Relaxed structures: amorphous SiO2/HfO2 with an oxide layer of 75% Cs and 25% Sm

Each slab has the added oxide between SiO2 below and HfO2 above. Learned potentials melted, quenched and relaxed it. DFT then relaxed only its middle, for up to 12 steps.

A slab (Cs6Hf24O102Si24Sm2), relaxed in r2SCAN:
158
Lattice="10.5 0 0 0 10.5 0 0 0 30" pbc="T T F"
O 5.884 4.93 5.147
O 6.747 2.186 5.234
O 7.482 9.965 5.3
O 4.007 6.961 5.432
O 6.456 7.503 5.445
O 4.28 2.982 5.596
O 2.08 8.963 5.64
O 2.395 1.121 5.716
Si 5.82 3.424 5.803
O 1.711 3.65 5.8
O 1.597 6.34 5.769
Si 5.43 6.338 5.875
Si 7.099 0.85 6.1
Si 2.645 7.499 6.121
Si 7.484 8.54 6.112
Si 2.865 2.581 6.237
O 9.919 5.189 6.219
O 8.898 7.745 6.158
Si 1.023 4.974 6.411
Si 1.762 10.338 6.47
O 0.201 0.15 6.8
O 5.765 0.5 7
Si 9.241 6.435 7.048
O 8.332 1.097 7.12
O 6.34 3.605 7.344
O 5.428 6.012 7.49
O 7.943 5.783 7.74
O 2.886 7.628 7.726
O 7.07 8.876 7.66
O 3.097 2.569 7.836
Si 9.657 0.679 7.93
O 2.472 10.2 7.914
O 1.308 4.886 8.013
Si 6.574 5.019 8.127
O 10.321 6.966 8.17
Si 6.027 9.979 8.25
Si 3.154 8.936 8.648
O 10.076 2.051 8.725
O 4.735 9.194 8.778
O 9.403 9.911 8.921
Si 0.288 5.653 9.072
Si 3.417 2.66 9.407
O 6.731 0.238 9.482
O 9.495 4.733 9.516
O 4.846 1.968 9.728
O 6.781 4.926 9.723
O 2.077 1.98 10.049
O 3.598 4.174 9.996
O 7.616 2.621 10.075
O 2.441 8.641 10.072
Si 0.46 1.977 10.194
Si 6.339 1.591 10.334
Si 8.137 4.173 10.316
O 1.084 6.245 10.31
Si 9.595 9.818 10.495
O 0.071 0.519 10.902
Si 2.055 7.343 11.009
O 3.481 6.53 11.172
O 0.069 3.06 11.288
Si 3.886 4.977 11.364
O 9.002 8.82 11.475
O 6.233 1.194 11.851
O 8.458 4.403 11.881
O 5.351 4.959 12.122
Cs 5.472 8.834 12.296
O 1.47 7.763 12.409
Si 9.83 3.723 12.643
O 3.157 4.31 12.703
O 0.207 4.842 13.34
Si 4.656 4.369 13.547
O 9.244 2.546 13.576
Sm 7.142 1.73 13.806
Cs 8.513 6.775 14.032
Cs 0.118 10.007 14.017
O 5.342 3.076 14.091
Sm 2.001 6.323 14.083
O 7.59 9.986 14.222
O 3.49 7.936 14.59
O 4.334 5.453 14.686
O 0.749 7.012 15.77
Hf 4.807 7.193 15.846
Si 7.016 10.03 15.76
O 6.58 1.091 15.916
O 5.771 8.988 15.947
O 6.594 6.315 16.343
O 8.251 9.653 16.8
Cs 4.756 3.267 17.061
O 9.149 5.427 17.144
Cs 9.077 2.606 17.18
Cs 2.918 9.732 17.181
O 3.656 6.715 17.338
Hf 0.237 6.497 17.555
Hf 7.581 6.285 18.001
O 9.297 7.666 18.514
O 1.289 5.046 18.635
O 6.868 4.639 18.761
O 1.352 7.746 18.849
O 6.73 8.123 18.801
Hf 8.235 9.483 18.791
O 7.522 0.851 18.871
O 1.911 1.146 19.077
Hf 3.023 6.365 19.225
O 4.16 4.916 19.813
O 4.87 2.407 20.042
O 3.989 7.84 19.991
O 9.93 9.808 20.015
O 10.059 2.79 20.088
O 4.815 10.305 20.301
Hf 0.441 1.039 20.479
Hf 6.434 1.141 20.454
Hf 3.323 1.163 20.487
Hf 0.554 4.471 20.487
Hf 5.933 4.475 20.491
O 9.813 6.045 20.476
Hf 0.247 7.79 20.483
Hf 5.748 8.255 20.572
O 1.798 6.33 21.019
O 6.652 6.379 20.97
O 7.251 9.739 20.981
O 1.981 2.753 21.093
O 7.182 2.905 21.094
O 1.955 10.138 21.108
O 0.625 1.115 22.66
O 5.877 1.112 22.662
O 0.622 4.602 22.67
O 5.873 4.602 22.664
O 0.624 8.101 22.659
O 5.875 8.102 22.657
O 3.146 8.099 22.848
O 3.15 1.105 22.851
O 8.4 1.109 22.858
O 3.146 4.601 22.864
O 8.398 4.606 22.867
O 8.397 8.107 22.855
Hf 2.03 2.852 23.15
Hf 2.03 6.349 23.149
Hf 7.282 6.355 23.146
Hf 2.034 9.853 23.137
Hf 7.285 9.857 23.145
Hf 7.282 2.856 23.152
Hf 4.616 1.102 24.241
Hf 9.87 1.106 24.244
Hf 4.617 4.6 24.247
Hf 4.615 8.1 24.236
Hf 9.866 8.105 24.242
Hf 9.866 4.604 24.253
O 0.658 2.852 24.623
O 5.906 2.854 24.621
O 0.656 6.357 24.62
O 5.906 6.354 24.613
O 0.658 9.857 24.604
O 5.906 9.853 24.608
O 3.467 2.848 24.676
O 8.718 2.855 24.68
O 3.468 6.355 24.672
O 8.716 6.36 24.674
O 3.467 9.85 24.662
O 8.719 9.856 24.673

A slab (Cs6Hf24O102Si24Sm2), relaxed in r2SCAN:
158
Lattice="10.5 0 0 0 10.5 0 0 0 30" pbc="T T F"
O 0.84 8.941 5.087
O 9.098 7.178 5.329
O 3.725 9.862 5.35
O 5.346 7.885 5.406
O 6.382 10.398 5.54
O 8.989 4.465 5.591
O 1.665 0.791 5.653
O 8.192 1.866 5.746
O 2.261 3.598 5.818
O 4.191 5.452 5.782
O 6.791 5.821 5.806
Si 2.143 9.735 5.791
Si 9.937 8.491 5.865
Si 5.168 9.394 5.973
O 8.937 9.77 5.955
Si 8.383 5.905 6.076
Si 5.375 6.476 6.204
Si 7.77 0.373 6.254
Si 1.586 2.216 6.416
Si 9.028 3.075 6.443
O 0.037 2.566 6.622
Si 2.922 4.879 6.61
O 1.899 6.135 6.849
O 2.336 8.826 7.152
O 10.449 7.977 7.32
Si 1.474 7.513 7.628
O 5.347 9.317 7.602
O 8.534 5.994 7.701
O 7.542 0.557 7.85
O 2.355 1.893 7.802
O 5.153 6.781 7.801
O 8.458 3.424 7.941
O 3.437 4.273 8.04
Si 5.214 8.133 8.717
Si 8.52 4.809 8.811
Si 2.932 2.97 8.855
O 1.662 7.295 9.197
Si 7.496 0.576 9.435
O 4.137 2.269 9.611
O 6.552 7.955 9.618
O 7.157 4.508 9.729
O 3.981 8.267 9.729
O 5.941 0.485 9.866
O 8.063 1.961 10.035
O 1.912 3.489 9.99
O 9.613 4.976 10.025
O 8.226 9.848 10.154
Si 2.437 8.22 10.307
O 1.837 9.745 10.262
Si 5.044 1.523 10.681
Si 7.343 3.222 10.729
Si 7.402 8.625 10.843
O 0.657 1.466 11.043
O 5.939 2.732 11.36
Si 1.419 2.841 11.389
O 8.488 7.63 11.484
Si 0.986 10.435 11.478
Si 9.575 4.646 11.652
O 2.336 7.567 11.746
Cs 4.602 5.762 11.773
O 4.342 0.745 11.862
O 8.297 3.664 11.946
O 6.363 9.002 12.021
O 0.439 3.91 12.067
O 10.39 9.567 12.165
O 2.63 2.6 12.454
O 2.054 0.086 12.785
O 9.399 5.752 12.783
Si 3.261 1.157 13.003
Si 8.715 7.211 13.061
Sm 1.317 8.435 13.641
Si 6.096 8.461 13.573
O 7.191 7.174 13.682
O 4.615 7.951 13.877
O 9.686 7.838 14.153
O 3.867 1.162 14.444
Cs 6.641 1.906 14.619
O 6.428 9.642 14.606
O 2.169 8.993 15.524
Sm 4.322 9.512 15.784
Cs 1.96 1.921 16.492
Cs 8.308 5.241 16.472
Cs 2.62 6.128 16.595
Cs 8.324 9.055 16.557
O 5.026 0.643 17.27
O 0.3 4.315 17.307
O 5.041 7.989 17.306
O 9.301 6.49 18.942
Hf 5.468 1.028 19.093
O 9.434 2.357 19.074
O 6.713 2.705 19.094
O 4.173 2.783 19.09
O 4.147 5.88 19.109
O 6.681 5.961 19.092
Hf 5.455 7.648 19.148
O 1.428 2.454 19.24
Hf 0.233 4.218 19.192
O 1.387 9.596 19.219
O 6.444 9.582 19.21
O 9.362 9.618 19.191
O 1.349 6.162 19.258
Hf 0.066 0.797 19.702
Hf 5.38 4.33 19.665
Hf 0.075 7.871 19.653
O 3.903 0.633 20.362
O 3.893 8.019 20.394
Hf 8.078 2.59 20.643
O 9.178 4.387 20.599
Hf 8.09 6.137 20.614
Hf 2.836 2.593 20.666
Hf 2.78 6.053 20.66
Hf 2.704 9.581 20.741
Hf 7.888 9.599 20.692
O 9.198 0.824 21.108
O 6.691 0.893 21.069
O 1.51 4.306 21.058
O 3.994 4.325 21.109
O 6.693 7.789 21.068
O 9.226 7.864 21.093
O 1.468 0.842 21.216
O 6.73 4.33 21.18
O 1.465 7.822 21.206
O 2.612 2.581 22.818
O 7.861 2.592 22.809
O 2.614 6.087 22.816
O 7.864 6.078 22.809
O 2.61 9.583 22.817
O 7.858 9.58 22.808
O 0.086 2.585 23.003
O 5.334 2.585 23.004
O 0.089 6.086 23.008
O 5.337 6.084 23.002
O 0.084 9.585 23.003
O 5.333 9.585 23.005
Hf 1.204 0.835 23.299
Hf 6.45 0.835 23.292
Hf 1.206 4.335 23.3
Hf 6.457 4.335 23.295
Hf 1.206 7.836 23.301
Hf 6.453 7.835 23.291
Hf 3.872 2.583 24.399
Hf 9.119 2.584 24.393
Hf 3.874 6.083 24.398
Hf 9.118 6.082 24.395
Hf 3.869 9.583 24.4
Hf 9.117 9.583 24.392
O 2.578 0.833 24.771
O 5.02 0.835 24.824
O 7.827 0.836 24.757
O 10.267 0.834 24.821
O 2.583 4.336 24.77
O 5.024 4.334 24.822
O 7.83 4.337 24.77
O 10.271 4.333 24.823
O 2.58 7.836 24.773
O 5.023 7.833 24.821
O 7.828 7.832 24.761
O 10.269 7.836 24.825

A slab (Cs6Hf24O102Si24Sm2), relaxed in r2SCAN:
158
Lattice="10.5 0 0 0 10.5 0 0 0 30" pbc="T T F"
O 9.739 0.756 5.064
O 1.187 9.284 5.194
O 9.006 8.667 5.392
O 8.738 3.546 5.491
O 8.251 6.157 5.475
Si 10.173 9.781 5.65
O 3.973 8.956 5.793
O 6.047 0.08 5.909
O 2.245 6.961 5.851
Si 9.345 2.083 5.975
O 5.645 2.652 6
O 3.972 4.904 6
O 6.487 8.022 6.062
Si 2.411 8.58 6.065
Si 8.047 7.609 6.189
Si 8.325 4.835 6.412
O 3.032 2.526 6.518
Si 5.438 9.182 6.468
O 0.265 2.458 6.641
Si 4.377 3.445 6.632
Si 6.451 1.424 6.713
O 8.058 1.578 6.835
Si 2.793 5.747 6.779
Si 1.647 2.975 7.273
O 1.712 4.614 7.251
O 6.914 4.845 7.259
O 10.213 9.863 7.271
O 9.506 5.06 7.525
O 2.159 9.079 7.601
O 8.411 7.379 7.798
O 3.34 6.514 8.091
O 5.422 9.258 8.111
O 5.941 1.275 8.245
O 4.755 3.789 8.192
O 0.404 7.352 8.194
Si 0.667 8.96 8.215
Si 9.608 6.411 8.423
Si 6.05 4.673 8.64
O 1.731 2.239 8.702
Si 5.919 10.414 9.138
O 5.569 6.081 9.33
O 7.114 3.794 9.488
Si 3.945 6.388 9.604
O 0.432 9.525 9.664
O 7.457 10.157 9.689
O 9.439 5.969 9.958
Si 1.546 2.601 10.29
O 4.985 0.027 10.45
O 3.38 7.715 10.379
O 0.431 3.79 10.503
O 3.605 5.169 10.597
O 0.889 1.3 11.026
O 2.969 2.817 11.029
Si 7.178 3.32 11.026
Si 9.869 4.882 11.104
Si 0.49 10.243 11.072
Si 7.875 0.16 11.178
O 7.647 1.777 11.257
O 5.676 3.659 11.539
O 8.445 4.205 11.647
O 9.415 10.249 11.612
Si 4.01 3.969 11.668
Si 2.883 8.289 11.844
O 1.703 9.467 11.839
Si 5.15 10.319 12.097
O 6.818 9.93 12.208
O 0.032 5.727 12.275
O 4.272 8.928 12.441
O 2.28 7.12 12.768
Cs 6.737 6.762 12.915
O 4.77 0.985 13.037
O 3.74 4.248 13.175
Si 0.85 6.571 13.453
Cs 2.337 1.807 13.878
O 10.47 7.789 14.02
O 1.081 5.565 14.685
Cs 8.783 10.166 14.704
Cs 3.467 4.691 15.98
O 8.319 7.945 16.142
Sm 10.245 6.655 16.23
Cs 7.147 3.426 16.486
Cs 3.209 8.398 16.463
O 5.719 9.45 17.053
O 8.966 5.316 17.347
O 5.668 6.3 17.278
Hf 6.874 7.929 17.422
O 1.334 6.502 17.758
O 7.476 1.547 18.943
Sm 5.445 0.268 19.003
O 3.475 1.637 18.95
O 7.551 9.337 19.027
O 0.209 1.615 19.122
O 3.727 4.353 19.058
O 3.438 9.534 19.144
O 0.242 9.589 19.143
O 7.103 4.251 19.164
O 7.233 6.81 19.189
O 3.757 6.861 19.162
O 0.246 4.511 19.319
Hf 8.837 5.389 19.314
Hf 2.07 5.627 19.372
Hf 5.426 5.675 19.381
Hf 9.037 0.422 19.571
Hf 1.947 0.456 19.592
O 9.276 7.063 20.454
Hf 3.739 2.975 20.616
O 5.452 1.855 20.727
Hf 7.173 2.884 20.674
Hf 0.236 3.033 20.709
O 1.828 7.121 20.716
Hf 3.733 8.238 20.653
Hf 7.245 8.214 20.712
Hf 0.246 8.35 20.741
O 5.5 7.069 20.901
O 1.968 1.844 21.024
O 8.98 1.791 21.017
O 5.548 9.54 20.999
O 8.905 4.3 21.118
O 2.027 4.352 21.135
O 5.425 4.364 21.116
O 1.968 9.646 21.2
O 8.963 9.594 21.18
O 0.206 3.202 22.808
O 3.731 3.203 22.81
O 7.219 3.2 22.814
O 0.221 8.453 22.806
O 3.741 8.454 22.803
O 7.231 8.451 22.808
O 0.222 0.48 22.999
O 3.726 0.482 22.997
O 7.225 0.482 23.006
O 0.223 5.728 23.006
O 3.729 5.729 23.007
O 7.225 5.731 23.012
Hf 1.974 4.622 23.291
Hf 5.477 4.616 23.299
Hf 8.971 4.616 23.297
Hf 1.975 9.871 23.283
Hf 5.477 9.867 23.287
Hf 8.973 9.866 23.29
Hf 0.218 1.954 24.391
Hf 3.723 1.952 24.392
Hf 7.221 1.953 24.399
Hf 0.227 7.205 24.392
Hf 3.732 7.207 24.391
Hf 7.229 7.207 24.398
O 1.972 0.812 24.809
O 5.468 0.807 24.814
O 8.974 0.807 24.817
O 5.471 3.25 24.776
O 1.965 3.252 24.758
O 8.964 3.25 24.774
O 1.978 6.065 24.815
O 5.476 6.061 24.823
O 8.98 6.06 24.821
O 1.982 8.505 24.755
O 5.482 8.503 24.767
O 8.978 8.502 24.769

A slab (Cs6Hf24O102Si24Sm2), relaxed in r2SCAN:
158
Lattice="10.5 0 0 0 10.5 0 0 0 30" pbc="T T F"
O 8.508 2.124 5.287
O 2.84 7.321 5.337
O 8 7.351 5.298
O 0.157 7.94 5.254
O 0.565 1.267 5.441
O 5.884 2.443 5.526
O 5.411 6.386 5.502
O 2.162 9.77 5.451
O 3.276 1.653 5.658
O 7.429 4.682 5.655
O 9.048 9.944 5.653
Si 1.643 8.293 5.834
Si 9.534 1 5.92
Si 9.2 8.319 5.904
Si 7.337 3.072 5.96
Si 6.974 6.236 5.973
Si 1.981 0.748 6.067
Si 3.934 6.487 6.196
O 3.195 5.057 6.421
Si 4.66 1.943 6.476
O 4.979 0.571 7.292
O 1.437 8.235 7.431
O 9.583 1.3 7.523
O 9.196 7.953 7.507
O 7.467 2.858 7.568
O 4.41 3.12 7.565
O 7.012 6.582 7.575
O 4.149 7.168 7.638
O 1.915 0.639 7.712
Si 3.121 4.091 7.709
O 1.792 3.168 7.841
O 7.395 0.229 8.138
Si 8.22 1.629 8.326
Si 5.835 0.018 8.545
Si 8.152 7.243 8.535
O 5.743 8.938 8.485
Si 1.863 1.843 8.804
Si 4.453 8.099 8.916
Si 1.778 8.397 8.979
O 8.879 5.823 9.086
O 3.208 9.145 9.117
O 3.603 4.689 9.207
O 3.254 1.831 9.463
O 2.109 6.914 9.553
O 0.61 2.026 9.732
O 8.592 1.604 9.914
O 7.854 8.043 9.879
O 0.627 9.014 9.963
O 5.349 0.631 10.051
O 4.799 7.505 10.337
O 0.53 5.148 10.426
Si 9.431 5.19 10.468
Si 4.104 1.501 10.74
Si 9.881 2.205 10.736
Si 4.124 4.537 10.761
Si 1.702 6.122 10.894
O 9.188 3.671 10.984
O 4.561 3.008 11.218
O 5.381 5.387 11.368
Si 8.151 7.63 11.427
O 2.821 5.166 11.56
O 8.79 6.141 11.617
Si 0.4 8.702 11.562
O 3.003 0.927 11.797
Si 5.221 7.005 11.829
O 1.074 7.246 11.906
O 9.307 8.66 11.94
O 0.08 1.593 12.072
O 6.749 7.608 12.193
O 1.121 9.774 12.492
Si 1.536 0.865 12.664
O 4.295 7.379 13.01
Cs 6.957 3.72 13.433
O 1.772 1.28 14.139
Cs 2.157 7.722 14.756
O 5.523 5.141 15.413
Cs 2.777 3.987 15.477
Cs 6.341 7.739 15.451
Cs 9.605 0.926 15.69
Cs 3.901 0.28 15.947
O 7.948 3.535 16.258
O 0.684 6.569 16.861
O 4.864 2.724 16.986
O 0.62 2.892 17.043
Hf 6.241 4.338 16.983
Sm 9.713 4.73 17.106
O 7.784 6.059 17.439
O 2.658 0.995 18.431
O 2.822 8.406 18.397
O 5.322 5.573 18.535
O 6.407 0.644 18.575
O 9.576 0.84 18.616
Hf 0.931 7.415 18.615
O 9.603 8.574 18.607
O 6.169 8.23 18.826
Hf 4.446 2.113 18.892
Hf 0.969 2.184 18.855
O 6.358 3.262 18.946
O 2.758 3.403 18.869
O 9.409 3.39 18.923
Hf 8.044 7.274 19.027
Hf 7.914 1.853 19.229
O 10.001 6.039 19.242
Hf 4.292 7.173 19.298
O 2.339 6.177 19.431
Sm 2.65 9.994 20.211
O 4.618 0.622 20.321
Hf 6.204 9.84 20.252
Hf 9.721 9.918 20.282
O 0.769 0.754 20.437
Hf 6.053 4.646 20.407
O 7.722 5.793 20.385
Hf 2.782 4.565 20.457
Hf 9.447 4.577 20.489
O 7.93 0.517 20.683
O 0.88 3.626 20.712
O 0.793 8.503 20.659
O 4.442 3.263 20.779
O 4.492 8.515 20.805
O 7.972 8.506 20.775
O 7.876 3.255 20.921
O 4.436 5.846 20.858
O 2.658 4.426 22.512
O 6.155 4.432 22.509
O 9.657 4.426 22.507
O 2.659 9.674 22.511
O 6.157 9.681 22.507
O 9.654 9.677 22.508
O 2.656 1.897 22.703
O 6.156 1.904 22.701
O 9.657 1.9 22.703
O 2.656 7.146 22.705
O 9.657 7.149 22.698
O 6.156 7.154 22.708
Hf 0.907 3.013 22.993
Hf 4.405 3.017 22.992
Hf 7.907 3.018 22.99
Hf 0.907 8.263 22.99
Hf 4.405 8.266 22.995
Hf 7.907 8.268 22.991
Hf 2.656 0.427 24.095
Hf 6.156 0.431 24.091
Hf 9.655 0.428 24.093
Hf 2.656 5.677 24.096
Hf 6.156 5.681 24.096
Hf 9.656 5.679 24.09
O 0.906 1.575 24.522
O 4.405 1.577 24.519
O 7.905 1.578 24.516
O 0.906 4.383 24.464
O 4.407 4.385 24.467
O 7.907 4.386 24.464
O 0.903 6.826 24.519
O 4.404 6.826 24.523
O 7.909 6.828 24.518
O 0.905 9.633 24.461
O 4.407 9.635 24.468
O 7.906 9.636 24.466

A slab (Cs6Hf24O102Si24Sm2), relaxed in r2SCAN:
158
Lattice="10.5 0 0 0 10.5 0 0 0 30" pbc="T T F"
O 2.934 7.616 5.124
O 2.021 5.082 5.277
O 2.283 10.496 5.492
O 10.009 3.853 5.642
O 4.697 5.555 5.682
Si 3.159 6.142 5.807
O 1.854 2.555 5.897
O 7.084 4.106 5.898
Si 2.674 8.983 6.005
Si 1.091 3.98 6.075
O 6.705 0.15 6.256
Si 2.622 1.268 6.476
O 4.266 1.364 6.463
Si 8.585 3.684 6.489
O 9.384 10.019 6.452
Si 6.032 5.204 6.572
O 4.204 9.258 6.583
O 8.49 2.088 6.833
O 6.965 6.523 6.825
O 1.292 8.655 6.837
Si 5.177 0.056 6.862
Si 8.154 0.487 6.983
O 9.471 7.399 7.055
Si 10.236 8.835 7.248
O 2.877 6.383 7.395
O 1.141 4.42 7.642
O 8.774 4.814 7.669
Si 8.352 6.4 7.688
O 2.164 1.002 8.035
O 5.543 4.683 8.045
O 5.476 10.496 8.425
Si 2.068 5.465 8.458
O 8.065 0.122 8.561
O 10.206 9.215 8.829
O 1.047 6.417 9.219
O 8.163 6.893 9.226
O 3.209 4.678 9.326
Si 4.794 4.339 9.425
Si 1.437 1.126 9.523
O 10.295 1.068 9.642
Si 9.278 10.286 9.56
O 5.148 2.754 9.679
O 9.922 3.791 9.68
Si 5.51 9.691 9.865
O 6.652 8.613 10.005
O 4.085 8.998 10.261
O 7.752 2.068 10.395
O 1.706 2.567 10.356
O 1.93 10.401 10.412
Si 8.13 7.876 10.601
Si 6.133 1.992 10.73
Si 8.784 3.277 10.723
Si 0.58 3.67 10.831
O 5.321 5.094 10.792
Si 0.711 6.707 10.774
O 5.702 0.47 10.948
O 8.77 9.498 10.86
O 7.852 4.523 11.091
O 9.744 7.193 11.095
O 1.859 7.782 11.229
Si 2.747 9.197 11.183
O 1.072 5.126 11.388
Si 6.426 4.514 11.845
O 9.963 2.98 11.897
O 7.415 7.421 12.037
O 6.007 2.921 12.103
O 2.947 9.648 12.676
O 6.673 5.236 13.244
Cs 10.432 10.328 13.172
Cs 2.985 2.407 13.329
Si 7.375 6.746 13.505
Cs 2.902 6.826 14.037
O 8.865 6.711 14.159
Cs 5.103 9.92 14.25
O 6.36 7.342 14.587
Cs 9.331 3.554 15.172
O 10.444 8.631 15.384
Si 9.63 7.221 15.568
O 1.96 3.864 15.799
O 0.242 6.077 15.84
O 2.208 0.613 15.912
O 4.311 5.631 16.441
Hf 6.061 6.571 16.556
O 8.495 7.402 16.727
O 9.957 0.493 16.769
O 5.092 8.355 16.788
Hf 1.074 9.706 16.77
Hf 2.372 2.358 17.005
O 2.134 7.918 16.973
Cs 7.213 10.253 16.989
Hf 1.855 5.718 17.108
O 6.879 4.781 17.187
O 4.276 2.054 17.699
O 9.259 2.908 17.965
O 2.366 3.954 18.344
Sm 4.669 4.489 18.514
Hf 4.054 8.123 18.498
O 1.291 1.765 18.563
O 0.595 5.97 18.6
Hf 9.776 1.131 18.72
O 3.12 6.323 18.683
O 5.709 6.708 18.664
O 0.288 9.719 18.721
Hf 8.03 4.146 18.816
O 2.957 9.867 18.815
Sm 9.657 7.656 18.914
Hf 4.492 0.711 19.223
O 8.211 6.046 19.304
O 5.542 9.536 19.316
O 6.356 3.306 19.514
O 8.18 0.499 19.71
Hf 1.798 3.042 20.253
Hf 1.935 6.187 20.323
Hf 6.763 6.887 20.426
O 1.08 7.98 20.352
O 8.054 8.496 20.378
Hf 1.5 9.96 20.436
O 3.402 4.436 20.544
O 3.009 1.213 20.559
O 3.984 7.687 20.63
O 0.26 1.171 20.73
O 5.577 1.15 20.827
O 8.584 3.821 20.799
O 0.693 4.56 20.835
Hf 6.974 10.113 21.303
Hf 6.801 3.135 21.545
O 5.94 5.221 21.486
O 8.335 6.386 21.925
O 6.304 7.863 22.145
O 2.776 9.671 22.143
O 7.711 1.48 22.17
O 2.412 3.027 22.268
O 2.63 6.287 22.283
O 0.287 9.646 22.267
Hf 3.988 1.035 22.405
Hf 9.627 4.715 22.523
O 0.173 6.505 22.521
Hf 9.594 0.892 22.557
O 5.036 2.853 22.558
Hf 3.93 4.648 22.582
Hf 4.219 8.072 22.592
O 10.282 2.811 22.762
O 5.215 9.995 22.83
Hf 9.29 8.014 22.928
O 8.287 9.808 22.926
O 7.718 4.227 23.302
Hf 6.844 6.091 23.381
O 4.849 6.238 23.643
Hf 1.595 9.745 23.856
Hf 1.419 2.86 23.962
Hf 1.533 6.398 23.982
O 2.807 1.076 24.068
O 0.303 0.894 24.25
O 2.888 8.123 24.222
O 2.799 4.502 24.291
O 0.323 4.685 24.303
O 8.12 7.218 24.333
O 0.361 8.155 24.407

A slab (Cs6Hf24O102Si24Sm2), relaxed in r2SCAN:
158
Lattice="10.5 0 0 0 10.5 0 0 0 30" pbc="T T F"
O 0.076 7.246 5.033
O 2.615 6.814 5.209
O 3.907 4.44 5.614
O 7.717 6.801 5.563
O 5.443 2.107 5.7
O 1.752 9.341 5.675
O 6.523 4.466 5.751
Si 1.427 7.761 5.785
O 3.986 0.092 5.86
O 5.176 6.732 5.852
Si 3.738 6.014 6.042
Si 9.23 7.217 5.963
O 6.92 10.473 6.045
O 9.103 8.836 6.148
Si 5.208 3.607 6.177
Si 6.545 5.991 6.319
Si 5.449 0.635 6.379
Si 2.524 10.424 6.607
O 1.488 1.186 6.833
Si 8.323 10.082 6.816
O 9.348 0.839 7.018
O 10.342 3.313 7.047
O 9.539 5.99 7.007
O 1.266 7.563 7.402
Si 0.108 1.765 7.527
O 3.376 6.123 7.627
O 5.057 3.62 7.793
Si 10.142 4.735 7.827
O 5.37 0.556 7.999
O 6.45 5.825 7.969
O 2.964 9.984 8.126
O 7.96 9.428 8.243
O 1.083 5.178 8.438
Si 2.001 6.512 8.398
Si 5.653 4.68 8.857
Si 4.172 0.146 9.004
O 0.564 1.946 9.029
O 9.187 4.36 9.107
O 9.761 7.842 9.44
O 3.506 1.511 9.579
Si 8.918 9.251 9.586
O 6.642 3.713 9.666
O 4.539 5.194 9.925
O 1.713 7.08 9.935
O 9.86 0.041 9.979
O 4.958 10.046 10.321
Si 0.158 1.387 10.473
Si 0.181 7.084 10.598
Si 9.393 4.192 10.713
O 8.139 9.081 10.994
Si 2.97 1.835 11.069
O 10.005 2.73 11.121
O 10.224 5.567 11.074
Si 6.665 3.291 11.22
O 2.919 3.433 11.226
O 1.527 1.113 11.3
O 6.544 1.662 11.302
Si 4.019 4.646 11.443
Si 5.439 0.487 11.641
O 8.037 4.095 11.65
Cs 5.774 7.341 11.66
O 10.367 7.997 11.924
O 5.42 3.934 12.016
O 4.041 1.193 12.118
O 3.508 5.768 12.379
Si 9.109 8.992 12.355
O 5.989 10.004 12.752
O 9.728 10.373 12.892
O 8.031 8.444 13.435
Cs 1.569 4.075 14.108
Si 6.891 9.52 14.103
Cs 1.97 8.723 14.319
O 7.723 0.374 14.471
Si 9.393 0.48 14.478
O 10.027 1.925 14.68
Cs 8.409 5.509 14.83
O 5.947 8.806 15.103
O 0.565 6.451 15.297
O 9.989 10 15.585
Cs 5.119 1.198 16.322
Cs 4.779 6.368 16.298
O 2.438 0.01 16.655
Sm 0.66 1.145 16.774
O 9.694 4.574 17.123
O 2.3 4.766 17.105
Hf 0.663 5.901 17.129
O 0.468 7.638 18.406
O 0.91 2.57 18.581
O 4.51 7.928 18.651
Sm 2.604 9.31 18.653
O 0.449 10.445 18.728
O 4.562 0.036 18.837
O 4.313 2.736 18.76
O 7.636 2.701 18.768
O 7.738 7.932 18.805
O 4.376 5.213 18.904
O 7.597 5.196 18.867
O 7.774 10.419 18.857
Hf 2.575 3.97 19.07
Hf 9.326 3.98 19.058
O 0.72 5.075 19.158
Hf 9.419 9.109 19.204
Hf 6.064 9.141 19.295
Hf 5.987 3.888 19.352
Hf 0.794 1.33 20.317
Hf 4.233 6.634 20.34
O 2.463 7.684 20.337
Hf 4.231 1.331 20.366
Hf 7.776 1.311 20.355
O 9.543 2.432 20.443
Hf 0.785 6.611 20.42
Hf 7.735 6.558 20.385
O 2.5 2.5 20.557
O 9.541 7.726 20.642
O 5.999 2.443 20.723
O 6.002 7.723 20.723
O 2.494 10.499 20.685
O 2.588 5.201 20.803
O 9.354 5.176 20.792
O 9.482 10.405 20.83
O 6.017 5.2 20.883
O 6.062 10.431 20.874
O 0.758 1.1 22.505
O 4.248 1.1 22.504
O 7.754 1.095 22.502
O 0.761 6.347 22.485
O 4.244 6.348 22.487
O 7.754 6.342 22.483
O 0.756 3.818 22.697
O 4.256 3.819 22.697
O 7.756 3.813 22.688
O 0.759 9.072 22.687
O 4.254 9.072 22.687
O 7.756 9.068 22.681
Hf 2.506 4.935 22.976
Hf 6.007 4.93 22.971
Hf 9.506 4.929 22.971
Hf 2.506 10.191 22.985
Hf 6.006 10.186 22.98
Hf 9.508 10.185 22.98
Hf 0.756 2.348 24.092
Hf 4.256 2.349 24.091
Hf 7.756 2.346 24.088
Hf 0.758 7.595 24.072
Hf 4.254 7.597 24.073
Hf 7.756 7.594 24.067
O 6.004 6.301 24.438
O 9.507 6.298 24.439
O 9.506 1.048 24.46
O 2.505 1.053 24.467
O 6.006 1.05 24.457
O 2.506 3.498 24.51
O 6.009 3.495 24.51
O 9.502 3.493 24.509
O 2.505 6.303 24.451
O 2.506 8.745 24.504
O 6.008 8.741 24.499
O 9.505 8.739 24.497
